Relaxed structures: AuSn2 with Ag on 3 of 8 Au sites and Pb on 8 of 16 Sn sites

The cell and atoms relaxed within their starting symmetry. The learned potential PET-MAD chose the sites of any additives.

The crystal (Ag3Au5Pb8Sn8), relaxed in r2SCAN:
24
Lattice="7.0442 -0.1447 -0.0118 -0.1475 7.3155 -0.0358 -0.0189 -0.0597 12.2671" pbc="T T T"
Pb 4.602 1.869 0.879
Sn 5.807 5.296 1.077
Ag 0.125 0.727 1.268
Au 3.262 4.319 1.601
Sn 0.696 3.393 2.022
Pb 2.528 7.061 2.267
Pb 5.953 6.936 3.788
Sn 4.211 3.296 4.068
Au 6.771 4.244 4.465
Sn 2.272 5.358 4.944
Ag 3.63 0.69 4.951
Pb 0.991 1.894 5.174
Pb 5.828 5.239 7.025
Sn 4.521 1.749 7.415
Au 3.158 6.46 7.38
Au 0.079 2.745 7.773
Sn 2.565 3.88 8.157
Sn 0.849 0.097 8.379
Pb 4.39 0.005 10.054
Sn 6.268 3.826 10.108
Ag 3.761 2.817 10.522
Au 6.798 6.368 10.919
Pb 1.158 1.816 11.086
Pb 2.312 5.248 11.314
